Relaxed surfaces of SbV7O20 (P1)

Miller indices refer to the conventional cell with roughly a = 12.0 Å, b = 4.7 Å, c = 5.3 Å, alpha = 90.0°, beta = 104.3°, gamma = 90.0°. A slab's termination, or an adsorbate's site, needn't be the most stable one. Unless it was free, the lattice is the bulk crystal's, which may come from another functional.

A (010) slab (60 O, 3 Sb and 21 V atoms), relaxed in r2SCAN+rVV10 with the first 30 atoms held:
84
Lattice="5.3044 0 0 2.4265 11.6406 0 0 0 27.9753" pbc="T T F"
O 3.498 7.069 11.389
O 4.378 4.556 11.933
O 2.87 2.384 12.002
O 6.167 7.045 11.978
O 2.378 9.213 11.982
O 3.821 11.516 12.12
Sb 1.181 1.686 12.78
V 4.283 9.952 12.776
V 3.113 4.144 12.891
V 2.171 7.372 12.882
O 2.614 5.799 13.473
O 1.193 3.491 13.638
O 4.846 1.159 13.694
O 4.058 8.14 13.682
O 5.564 10.308 13.704
O 3.846 3.489 14.273
O 6.716 8.147 14.334
O 2.918 10.285 14.283
O 2.309 1.196 14.371
O 5.282 5.808 14.528
V 3.844 1.434 15.087
V 5.716 4.184 15.136
V 4.821 7.431 15.097
V 6.961 9.843 15.216
O 6.511 11.553 15.827
O 5.47 2.352 15.903
O 1.728 4.528 15.997
O 3.536 7.047 16.042
O 5.074 9.18 16
O 4.416 4.535 16.586
O 2.425 2.684 7.139
O 4.522 4.181 7.127
O 6.18 7.495 7.119
O 3.1 8.881 7.093
O 1.148 0.035 7.352
V 3.228 4.127 8.034
V 2.168 7.566 8.003
O 2.687 5.899 8.108
V 3.894 10.092 8.119
Sb 1.194 1.754 8.264
O 5.472 10.177 8.434
O 4.733 1.275 8.895
O 1.071 3.561 9.04
O 4.048 8.158 9.14
O 3.774 3.579 9.576
O 2.875 10.375 9.62
O 2.275 1.176 9.732
O 6.719 8.215 9.655
O 5.278 5.865 9.797
V 3.861 1.482 10.429
V 4.789 7.452 10.442
V 5.648 4.28 10.468
V 6.902 9.746 10.566
O 6.478 11.574 11.062
O 5.406 2.324 11.231
O 5.085 9.282 11.301
O 1.672 4.558 11.362
O 6.183 7.026 16.55
O 2.887 2.336 16.654
O 2.414 9.245 16.658
O 3.786 11.428 16.963
V 4.323 9.815 17.412
Sb 1.227 1.679 17.482
V 3.098 4.195 17.517
V 2.139 7.376 17.551
O 2.618 5.81 18.169
O 1.112 3.503 18.319
O 4.877 1.064 18.391
O 3.965 8.241 18.374
O 5.61 10.286 18.382
O 3.748 3.533 18.879
O 6.646 8.096 18.857
O 2.237 1.322 19.158
V 3.889 1.381 19.733
O 5.23 5.756 19.753
V 5.669 3.995 19.898
V 4.651 7.424 19.932
V 6.519 9.79 19.972
O 2.796 9.84 20.091
O 6.258 11.522 20.595
O 4.834 2.513 20.695
O 3.388 7.219 20.83
O 1.582 4.081 20.883
O 5.596 8.65 20.944

A (100) slab (20 O, 1 Sb and 7 V atoms), relaxed in r2SCAN+rVV10 with the first 12 atoms held:
28
Lattice="4.6532 0 0 0.0438 5.3042 0 0 0 25.1606" pbc="T T F"
O 1.988 1.875 10.89
O 2.689 4.636 10.93
V 3.372 0.861 11.171
Sb 1.086 3.522 11.412
O 4.197 2.48 12.093
O 0.318 5.217 12.107
O 2.548 0.871 13.222
O 1.935 3.527 13.221
V 1.157 0.148 13.87
V 3.424 2.733 13.921
O 0.208 1.421 14.278
O 4.294 4.042 14.269
O 4.193 1.184 6.885
O 0.491 3.852 6.878
O 1.877 0.569 8.103
V 3.307 1.539 8.127
O 2.812 3.218 8.069
V 1.368 4.186 8.133
O 0.459 3.723 9.585
O 4.183 1.079 9.659
O 2.794 2.318 15.518
O 1.768 4.956 15.489
O 4.079 0.087 17.017
V 3.651 1.8 17.009
O 0.46 2.733 17.022
V 0.925 4.445 16.973
O 1.801 4.826 18.216
O 2.795 2.175 18.267
